Relaxed point defects in Li3Ga2N3 (R-3m)

Each is one defect in a periodic cell, named by the atoms that it adds and removes. Nearby atoms may have rearranged, and its site needn't be the most stable one. Unless it was free, the lattice is the bulk crystal's, which may come from another functional.

Ga in place of one N atom (Ga19Li27N26, charge +1, atomic moments summing to 0.7 μB), loosely relaxed in r2SCAN:
72
Lattice="-1.6412 -4.7378 8.2135 -3.2824 -3.7902 -8.2135 4.9236 -8.528 0" pbc="T T T"
N -0.004 -9.497 -8.154
Ga 1.702 -12.351 -6.179
Ga -1.625 -6.656 -6.194
Ga 0.021 -9.498 -6.133
N -3.263 -5.733 -5.669
N -1.636 -8.551 -5.6
N 0.074 -11.412 -5.547
Li 1.801 -9.865 -4.053
Li -1.221 -4.969 -4.089
Li -0.037 -7.582 -4.024
Ga 1.555 -12.272 -3.294
N -0.012 -9.387 -2.566
N 3.297 -9.345 -2.609
N -1.621 -6.66 -2.616
N 0.039 -3.799 -2.617
N 1.605 -6.618 -2.544
Ga -3.363 -5.832 -2.154
Ga -1.552 -2.711 -2.166
Ga -0.216 -11.258 -2.016
Ga -1.65 -8.512 -2.008
Ga 1.642 -8.474 -1.952
Ga 0 -5.687 -1.977
Li 1.616 -12.303 -0.565
Li -0.013 -15.169 -0.48
Li -3.271 -9.484 -0.467
Li 3.283 -9.467 -0.484
Li 0.01 -9.446 -0.453
Li -1.657 -6.62 -0.508
Li -0.02 -3.784 -0.508
Li -1.667 -12.346 -0.449
Li 1.629 -6.63 -0.402
N 1.626 -14.201 -0.085
N 3.265 -11.366 -0.084
N -0.017 -11.363 -0.024
N -4.906 -8.539 0.012
N -1.632 -8.524 0.006
N -0.012 -5.68 0.01
N 1.641 -2.852 0.009
N 1.658 -8.519 0.057
Li -1.659 -4.726 0.415
Li 0.001 -13.261 0.478
Li -1.635 -10.427 0.498
Li 1.639 -10.428 0.478
Li -3.269 -7.578 0.454
Li 0.005 -7.579 0.507
Li 3.316 -7.602 0.511
Li 1.64 -4.744 0.51
Li 0.004 -1.908 0.456
Ga 1.666 -14.216 1.98
Ga 3.299 -11.385 1.983
Ga -1.612 -8.527 2.016
Ga -0.004 -5.683 1.999
Ga 0.017 -11.378 2.079
Ga 1.672 -8.535 2.079
N -3.228 -7.567 2.539
N 0.035 -13.274 2.594
N -1.622 -10.432 2.607
N 1.667 -10.447 2.594
N 0.024 -7.574 2.612
N -1.636 -4.739 2.558
Li -1.545 -6.64 4.028
Li 0.063 -3.863 4.029
Li 1.459 -6.522 4.085
Li 1.799 -12.407 4.153
Li 2.857 -9.875 4.173
Li -0.023 -9.417 4.191
N 3.171 -11.45 5.608
N 0.005 -5.69 5.611
N 1.547 -8.57 5.65
Ga -0.022 -7.585 6.207
Ga -1.633 -4.745 6.205
Ga 1.587 -10.457 6.264

Ga in place of one N atom (Ga19Li27N26, charge -1, atomic moments summing to 0.7 μB), loosely relaxed in r2SCAN:
72
Lattice="-1.6412 -4.7378 8.2135 -3.2824 -3.7902 -8.2135 4.9236 -8.528 0" pbc="T T T"
Ga 0.012 -9.488 -6.204
Ga -1.635 -6.653 -6.219
N -0.043 -11.345 -5.659
N -3.263 -5.797 -5.691
N -1.618 -8.54 -5.638
Ga 1.682 -12.344 -5.477
Li 1.719 -9.94 -4.058
Li -0.104 -7.617 -4.054
Li -1.239 -4.979 -4.053
Ga 1.628 -12.31 -3.107
N 3.293 -9.374 -2.685
N -0.013 -9.407 -2.594
N -1.608 -6.67 -2.595
N 1.613 -6.618 -2.555
N 0.055 -3.8 -2.596
Ga -3.354 -5.827 -2.069
Ga -1.557 -2.722 -2.074
Ga -0.127 -11.307 -1.987
Ga -1.659 -8.536 -2.041
Ga 1.653 -8.49 -2
Ga 0.009 -5.687 -1.96
Li 1.625 -12.305 -0.586
Li -0.021 -15.193 -0.507
Li -1.661 -12.333 -0.475
Li -3.289 -9.473 -0.525
Li 0.003 -9.454 -0.478
Li 3.3 -9.448 -0.509
Li -1.682 -6.66 -0.471
Li 0.003 -3.738 -0.47
Li 1.677 -6.655 -0.422
N -1.63 -14.22 0.001
N 1.623 -14.227 -0.037
N -3.27 -11.365 -0.012
N -0.026 -11.356 0.034
N 3.287 -11.347 -0.032
N -1.64 -8.54 -0.014
N 1.652 -8.535 0.001
N -0.004 -5.683 0.02
Li -1.651 -4.73 0.42
Li 0.012 -13.258 0.462
Li -1.644 -10.42 0.488
Li 1.642 -10.436 0.463
Li -3.386 -7.662 0.541
Li 0.004 -7.575 0.477
Li 1.638 -4.744 0.478
Li 0.021 -1.765 0.543
Li 3.418 -7.66 0.568
Ga 1.66 -14.225 1.963
Ga 3.305 -11.376 1.963
Ga -1.623 -8.521 1.995
Ga 1.657 -8.531 2.01
Ga 0.002 -5.687 2.042
Ga 0.005 -11.371 2.07
N -3.18 -7.538 2.518
N 0.019 -13.281 2.584
N -1.641 -10.422 2.617
N 1.665 -10.43 2.586
N 0.02 -7.594 2.575
N -1.644 -4.735 2.561
Li -1.728 -6.624 4.037
Li -0.06 -3.726 4.032
Li 1.803 -12.409 4.116
Li 1.656 -6.642 4.064
Li 2.896 -9.77 4.161
Li -0.027 -9.363 4.162
N 3.198 -11.431 5.53
N 1.569 -8.553 5.621
N 0.026 -5.701 5.55
Ga 1.61 -10.452 6.213
Ga -0.003 -7.565 6.174
Ga -1.633 -4.745 6.158
N -1.626 -4.747 8.056

Ga in place of one Li atom (Ga19Li26N27, charge +2), loosely relaxed in r2SCAN:
72
Lattice="-1.6412 -4.7378 8.2135 -3.2824 -3.7902 -8.2135 4.9236 -8.528 0" pbc="T T T"
N 0 -9.477 -8.197
Ga -0.032 -9.498 -6.161
Ga -1.638 -6.644 -6.198
Ga 1.649 -12.322 -6.148
N 0.01 -11.375 -5.582
N -1.645 -8.534 -5.605
N -3.26 -5.692 -5.611
Li 1.55 -10.207 -4.152
Li -1.428 -4.86 -4.217
Li -0.077 -7.629 -4.07
N -0.002 -9.45 -2.616
N 3.269 -9.445 -2.614
N -1.625 -6.644 -2.632
N 1.641 -6.635 -2.584
N 0.015 -3.799 -2.631
N 1.631 -12.314 -2.501
Ga -3.292 -5.77 -2.29
Ga -1.574 -2.792 -2.286
Ga -0.082 -11.323 -2.222
Ga -1.651 -8.534 -2.014
Ga 1.636 -8.508 -2.002
Ga 0.017 -5.695 -2.031
Li 0.018 -15.134 -0.511
Li -1.608 -12.32 -0.498
Ga 1.647 -12.321 -0.483
Li -3.284 -9.475 -0.457
Li 0.018 -9.505 -0.498
Li 3.268 -9.504 -0.51
Li -1.666 -6.602 -0.524
Li 1.645 -6.635 -0.451
Li -0.04 -3.785 -0.523
N 1.643 -14.152 0.021
N 0.059 -11.405 0.016
N 3.231 -11.403 0.02
N -1.639 -8.528 -0.015
N 1.643 -8.527 0.016
N 0.002 -5.687 -0.013
Li -1.606 -10.442 0.501
Li -3.285 -7.554 0.498
Li -0.008 -7.593 0.455
Li 3.309 -7.594 0.481
Li 1.648 -4.723 0.456
Li -0.023 -1.905 0.498
Li -0.074 -13.319 0.625
Li 1.653 -10.332 0.624
Li -1.56 -4.785 0.6
Ga -1.63 -8.521 2.014
Ga 0.038 -5.708 1.993
Ga 1.661 -14.228 2.147
Ga 3.306 -11.377 2.148
Ga 1.646 -8.486 2.052
Ga 0.003 -11.371 2.17
N -0.002 -13.282 2.639
N -1.64 -10.42 2.589
N 1.654 -10.41 2.639
N -3.267 -7.595 2.602
N 0.004 -7.575 2.609
N -1.604 -4.757 2.623
Li -1.415 -6.589 4.035
Li 0.075 -4.01 4.038
Li 3.049 -9.501 4.059
Li 0.004 -9.384 4.145
Li 1.495 -6.548 4.071
Li 1.638 -12.316 4.219
N 3.247 -11.375 5.599
N 1.619 -8.54 5.599
N 0 -5.687 5.582
Ga 1.619 -10.43 6.212
Ga -0.001 -7.572 6.199
Ga -1.637 -4.741 6.191
N 0.001 -7.582 8.199
N -1.637 -4.74 8.206
